Relaxed structures from a DFT study of amorphous Rh65B35; melt-quenched

They can include metastable forms, forms that only their symmetry keeps from distorting, and reference structures, such as a clean host or a free molecule. Many lattices were held, and may come from another functional. Learned potentials proposed many of the starting structures, and made any amorphous part.

A cell of the glass (49 B and 91 Rh atoms), relaxed in PBEsol with its volume free:
140
Lattice="11.6698 0 0 0 11.6698 0 0 0 11.6698" pbc="T T T"
Rh 11.253 0.896 0.04
B 8.523 5.056 0.031
B 0.114 10.35 0.039
Rh 10.817 5.465 0.113
B 2.463 1.336 0.185
Rh 7.041 3.486 0.156
B 5.476 6.653 0.368
Rh 6.245 0.772 0.522
B 0.983 4.643 0.536
Rh 1.873 6.776 0.456
Rh 8.675 7.173 0.477
B 7.785 9.235 0.729
B 9.924 9.232 0.668
Rh 3.858 11.314 0.819
Rh 8.647 11.159 0.856
B 3.761 6.131 1.131
Rh 9.523 3.016 1.159
Rh 1.699 9.437 1.164
Rh 4.067 8.201 1.278
B 5.383 2.606 1.419
Rh 5.28 4.812 1.613
Rh 0.611 2.942 1.749
Rh 11.102 7.722 1.687
Rh 3.357 2.34 1.754
Rh 6.119 9.944 1.784
Rh 1.54 0.395 1.906
B 10.965 1.198 2.02
B 0.633 5.885 1.959
Rh 10.984 10.601 1.988
Rh 8.08 5.046 2.112
Rh 6.538 7.26 2.084
B 7.402 0.652 2.256
Rh 2.467 4.832 2.28
B 9.395 6.751 2.423
Rh 8.792 8.903 2.567
Rh 7.021 2.698 2.755
B 3.507 11.144 2.803
Rh 10.682 5.109 2.864
B 10.61 2.859 2.995
B 0.504 8.983 2.984
Rh 5.251 0.762 3.06
B 5.057 8.577 3.1
Rh 9.259 1.14 3.201
Rh 1.769 7.285 3.197
B 6.369 5.525 3.35
Rh 4.363 6.544 3.533
B 9.488 10.66 3.729
Rh 2.138 9.994 3.782
Rh 7.385 10.952 3.834
Rh 4.486 3.555 3.95
Rh 0.194 1.153 4.056
Rh 8.46 6.59 4.207
Rh 2.971 0.94 4.289
B 2.815 5.101 4.282
Rh 10.964 7.438 4.286
Rh 4.684 10.128 4.478
Rh 1.805 3.285 4.581
Rh 11.333 10.129 4.59
Rh 8.281 4.048 4.745
Rh 6.565 8.148 4.676
B 6.336 3.335 4.785
Rh 10.874 3.59 4.889
B 5.816 0.167 5.014
B 4.938 1.802 5.011
B 2.725 6.757 5.076
Rh 8.965 9.11 5.208
Rh 0.883 5.628 5.342
B 9.356 2.226 5.484
Rh 6.134 5.507 5.452
Rh 7.255 1.65 5.614
B 3.131 9.405 5.642
Rh 9.526 0.106 5.713
B 1.489 1.331 5.734
Rh 1.388 8.238 5.817
Rh 4.306 7.743 5.947
Rh 9.961 5.766 6.145
B 0.006 11.622 6.05
B 10.606 8.114 6.175
Rh 3.364 5.035 6.279
Rh 2.009 10.977 6.312
B 7.391 8.785 6.487
Rh 6.733 10.712 6.512
B 6.377 7.254 6.628
Rh 4.384 0.639 6.691
Rh 11.279 1.872 6.678
Rh 5.201 3.19 6.676
B 7.022 4.128 6.852
Rh 2.255 2.602 7.164
Rh 11.152 9.91 7.211
Rh 8.865 3.387 7.323
B 8.945 1.281 7.412
Rh 0.102 4.379 7.699
Rh 9.063 8.293 7.734
Rh 4.026 9.79 7.696
Rh 7.759 5.932 7.809
Rh 2.615 7.022 7.847
Rh 11.611 7.191 7.805
B 2.078 4.966 7.925
Rh 5.157 6.163 8.062
Rh 6.915 1.206 8.225
B 9.803 5.231 8.156
Rh 8.868 10.985 8.21
B 4.022 2.082 8.288
Rh 6.397 8.647 8.315
B 5.779 10.9 8.29
Rh 0.98 0.341 8.371
B 0.631 2.404 8.558
B 4.294 7.921 8.804
B 2.737 10.976 8.843
Rh 3.741 4.087 8.876
Rh 1.599 9.171 8.899
B 10.767 8.672 9.04
Rh 10.322 1.52 9.072
Rh 6.48 3.692 9.054
Rh 4.462 0.341 9.484
B 11.034 5.091 9.579
B 7.721 7.582 9.553
Rh 9.693 6.726 9.701
Rh 1.286 5.807 9.755
Rh 11.017 10.684 9.772
Rh 2.402 1.976 9.86
Rh 9.152 4.052 9.985
Rh 6.852 10.908 10.08
B 6.416 1.811 10.166
B 9.12 11.357 10.291
Rh 0.295 3.37 10.446
B 5.137 4.632 10.41
Rh 3.9 9.328 10.368
Rh 6.88 5.875 10.547
Rh 4.064 6.5 10.497
Rh 8.903 9.23 10.475
Rh 8.369 1.493 10.762
Rh 1.84 11.237 10.815
B 10.189 2.535 10.934
Rh 11.625 8.334 10.895
B 2.088 8.506 10.867
Rh 4.689 2.596 11.014
Rh 6.355 8.414 11.111
Rh 2.784 4.281 11.358
B 5.424 10.382 11.509

A cell of the glass (49 B and 91 Rh atoms), relaxed in PBEsol with its volume free:
140
Lattice="11.6773 0 0 0 11.6773 0 0 0 11.6773" pbc="T T T"
Rh 8.102 2.182 0.021
Rh 3.197 1.394 0.051
Rh 10.467 3.974 0.1
Rh 9.777 0.163 0.28
Rh 0.447 1.778 0.323
B 0.994 3.848 0.33
Rh 5.135 5.883 0.343
B 3.406 7.041 0.306
B 0.124 7.842 0.329
B 5.642 9.985 0.549
B 7.019 6.579 0.679
Rh 9.935 8.77 0.763
B 10.013 2.129 0.973
Rh 3.531 10.543 1.049
B 7.544 0.288 1.095
B 4.786 3.974 1.319
Rh 7.33 4.528 1.264
B 9.315 5.141 1.461
Rh 1.929 6 1.468
Rh 11.051 6.282 1.558
Rh 5.997 8.201 1.591
B 10.835 10.55 1.587
B 4.34 0.725 1.674
Rh 5.845 2.201 1.825
Rh 1.099 11.359 1.872
Rh 8.433 7.046 2.093
Rh 0.69 8.683 2.202
B 1.356 1.713 2.275
Rh 3.434 8.045 2.27
Rh 3.2 2.812 2.364
Rh 0.462 3.708 2.352
Rh 8.672 10.54 2.357
Rh 5.934 11.099 2.38
Rh 10.651 1.25 2.716
Rh 4.261 5.331 2.815
B 10.488 7.932 2.846
B 7.375 9.096 2.777
B 2.47 9.973 2.792
Rh 9.331 3.619 2.884
Rh 8.013 1.281 3.01
B 2.253 4.633 3.02
B 7.271 3.254 3.132
B 0.362 5.65 3.331
Rh 3.216 0.35 3.372
Rh 10.903 10.436 3.678
Rh 7.229 5.369 3.801
B 7.265 7.542 3.811
Rh 10.044 6.012 4.047
B 2.055 8.684 4.007
Rh 2.112 6.551 4.117
Rh 5.292 7.436 4.134
Rh 5.475 3.276 4.228
Rh 9.065 8.628 4.185
Rh 0.974 1.696 4.343
Rh 3.964 9.731 4.41
B 3.828 2.015 4.473
B 7.181 0.214 4.619
Rh 6.693 9.816 4.646
B 5.247 5.341 4.697
Rh 2.981 3.876 4.83
Rh 11.658 8.103 4.825
B 8.61 4.184 4.904
Rh 1.409 10.611 5.027
B 11.353 0.322 5.135
Rh 5.159 0.433 5.156
Rh 9.267 0.11 5.276
Rh 10.091 2.695 5.272
Rh 0.456 4.7 5.256
Rh 7.486 2.23 5.461
B 9.734 7.286 5.777
B 1.39 2.919 5.988
Rh 7.598 7.194 5.974
Rh 2.366 8.332 6.124
Rh 2.729 1.238 6.185
Rh 6.658 4.648 6.243
B 1.942 6.126 6.171
Rh 4.068 6.131 6.219
B 4.17 10.561 6.365
Rh 9.497 5.223 6.558
Rh 5.182 8.663 6.61
B 7.157 9.189 6.646
B 0.538 9.273 6.635
Rh 9.18 9.366 6.683
Rh 4.878 2.738 6.768
B 0.062 5.926 6.783
Rh 7.102 11.367 6.906
Rh 11.244 11.051 7.136
Rh 0.037 1.904 7.237
B 5.033 0.664 7.264
B 10.224 3.353 7.342
Rh 2.388 4.236 7.319
Rh 10.966 7.64 7.457
Rh 2.405 10.692 7.492
B 9.169 11.383 7.54
Rh 8.832 1.864 7.585
B 4.811 4.708 7.557
B 7.743 5.493 7.833
B 1.943 2.17 7.942
Rh 5.849 6.517 8.235
Rh 1.597 6.697 8.178
Rh 11.565 4.589 8.339
Rh 4.934 10.6 8.513
Rh 8.674 7.122 8.594
Rh 3.418 8.46 8.568
Rh 3.45 1.092 8.805
Rh 6.561 3.971 8.79
Rh 0.826 9.22 8.823
Rh 7.329 9.42 8.767
Rh 6.159 1.38 8.975
Rh 9.098 4.259 9.095
B 5.416 8.453 9.06
Rh 3.987 3.685 9.22
Rh 0.842 0.389 9.335
B 2.136 4.9 9.311
Rh 9.943 9.731 9.277
Rh 8.435 0.138 9.531
B 8.138 2.367 9.561
Rh 1.403 2.957 9.82
B 6.543 11.015 9.847
Rh 10.394 1.965 9.893
Rh 3.593 6.275 9.915
B 5.412 5.219 10.002
B 10.575 5.445 9.994
B 10.623 11.533 10.038
Rh 10.87 7.516 10.177
Rh 2.782 10.514 10.167
B 4.608 1.842 10.309
Rh 6.775 7.556 10.523
B 8.778 8.286 10.533
B 7.691 4.141 10.74
Rh 0.847 5.556 10.775
Rh 1.87 8.12 11.067
Rh 4.48 8.669 11.072
Rh 5.715 3.337 11.176
Rh 8.819 5.996 11.192
Rh 0.194 10.243 11.256
B 1.681 0.016 11.482
Rh 5.778 0.322 11.497
Rh 7.645 10.004 11.528
Rh 3.06 4.138 11.619

A cell of the glass (49 B and 91 Rh atoms), relaxed in PBEsol with its volume free:
140
Lattice="11.6695 0 0 0 11.6695 0 0 0 11.6695" pbc="T T T"
B 3.516 6.165 0.039
B 9.549 10.092 0.023
Rh 4.827 0.194 0.142
B 0.297 0.904 0.122
B 2.108 9.325 0.069
Rh 9.963 0.459 0.243
B 6.106 2.622 0.382
B 9.558 4.426 0.376
Rh 8.35 2.695 0.598
Rh 5.832 9.464 0.62
B 11.3 7.551 0.653
B 0.398 4.239 0.761
Rh 5.483 6.632 0.89
B 3.026 0.681 1.238
Rh 1.394 2.343 1.21
Rh 7.781 7.916 1.194
Rh 8.026 10.729 1.34
Rh 4.125 2.448 1.534
Rh 9.749 6.184 1.492
B 11.034 1.576 1.732
Rh 3.443 10.152 1.717
Rh 3.121 7.491 1.815
Rh 0.989 8.743 1.819
Rh 6.336 4.149 1.91
Rh 0.729 5.935 1.876
Rh 10.16 9.22 1.862
Rh 6.55 1.212 1.953
Rh 3.524 4.931 1.974
B 7.475 5.981 2.001
B 5.498 11.017 2.049
Rh 0.532 11.416 1.976
Rh 10.644 3.683 2.236
B 5.09 8.161 2.297
B 7.992 2.923 2.644
Rh 9.113 1.143 2.728
Rh 6.607 9.423 3.141
B 4.702 3.569 3.216
Rh 2.822 0.602 3.3
B 8.804 9.839 3.301
B 4.789 1.716 3.357
B 2.079 5.26 3.356
B 4.182 6.748 3.388
B 10.339 5.843 3.481
Rh 8.777 7.643 3.537
Rh 8.439 4.784 3.553
Rh 6.264 6.617 3.703
Rh 2.289 3.245 3.845
B 3.741 10.484 3.838
Rh 11.395 1.598 3.866
Rh 11.355 7.814 4.011
Rh 1.732 9.791 4.132
Rh 5.468 11.612 4.141
Rh 6.477 2.757 4.214
Rh 10.689 10.581 4.236
B 0.949 11.667 4.235
B 8.685 2.587 4.281
Rh 4.343 8.63 4.448
Rh 0.344 5.118 4.479
Rh 2.295 6.957 4.492
Rh 4.244 5.025 4.576
Rh 7.993 11.132 4.693
B 9.644 0.813 4.787
B 7.127 8.295 4.778
B 0.499 3.129 4.971
Rh 4.231 2.103 5.399
Rh 10.089 3.539 5.444
B 1.065 8.407 5.511
Rh 9.71 6.192 5.563
B 5.87 5.642 5.694
Rh 9.147 8.912 5.748
Rh 1.549 1.422 5.765
Rh 7.566 4.399 6.012
Rh 3.597 11.041 5.959
Rh 8.244 1.707 6.135
B 2.677 3.311 6.112
Rh 6.306 9.555 6.205
B 6.157 2.526 6.315
Rh 7.361 6.98 6.28
Rh 10.725 0.347 6.57
Rh 2.643 5.334 6.632
Rh 0.359 6.714 6.589
B 4.325 9.141 6.566
Rh 11.502 9.473 6.709
Rh 4.771 7.018 6.884
Rh 0.653 3.778 6.953
Rh 5.761 0.622 7.068
Rh 5.056 4.158 7.068
B 10.289 7.72 7.127
Rh 2.472 8.293 7.111
Rh 8.2 10.966 7.395
B 0.504 1.644 7.635
B 8.809 4.115 7.611
Rh 1.53 11.346 7.695
Rh 3.16 2.01 7.822
B 3.315 10.148 7.809
Rh 10.174 2.537 8.063
Rh 7.114 2.934 8.213
Rh 10.097 5.623 8.173
B 6.456 7.54 8.152
B 3.173 6.413 8.295
B 7.084 9.396 8.274
B 9.699 0.422 8.391
Rh 8.691 8.049 8.401
B 7.133 0.792 8.546
Rh 7.198 5.605 8.679
Rh 4.986 9.048 8.683
Rh 1.138 5.605 8.898
B 1.789 7.536 9.015
Rh 11.41 8.129 9.024
B 0.097 10.196 8.952
Rh 3.392 4.286 9.06
B 5.661 4.196 9.21
Rh 3.988 11.56 9.18
Rh 1.117 2.88 9.328
B 2.067 0.855 9.417
B 11.051 4.075 9.392
Rh 2.096 9.501 9.494
Rh 11.54 0.547 9.629
Rh 4.767 6.416 9.617
Rh 9.601 10.297 9.572
Rh 8.529 1.327 9.929
Rh 8.976 4 9.94
B 8.848 6.327 9.865
Rh 6.746 10.79 9.893
Rh 5.833 1.865 10.125
Rh 6.896 7.878 10.318
B 4.765 10.166 10.534
Rh 3.252 2.133 10.661
Rh 10.994 5.621 10.889
Rh 9.606 7.965 11.037
Rh 3.871 8.341 11.129
Rh 4.999 4.253 11.181
Rh 1.434 7.241 11.168
B 7.899 9.522 11.194
Rh 10.978 2.889 11.267
Rh 11.641 9.811 11.308
Rh 2.029 11.505 11.331
Rh 2.196 4.587 11.373
Rh 7.636 5.525 11.529
B 7.095 0.913 11.557
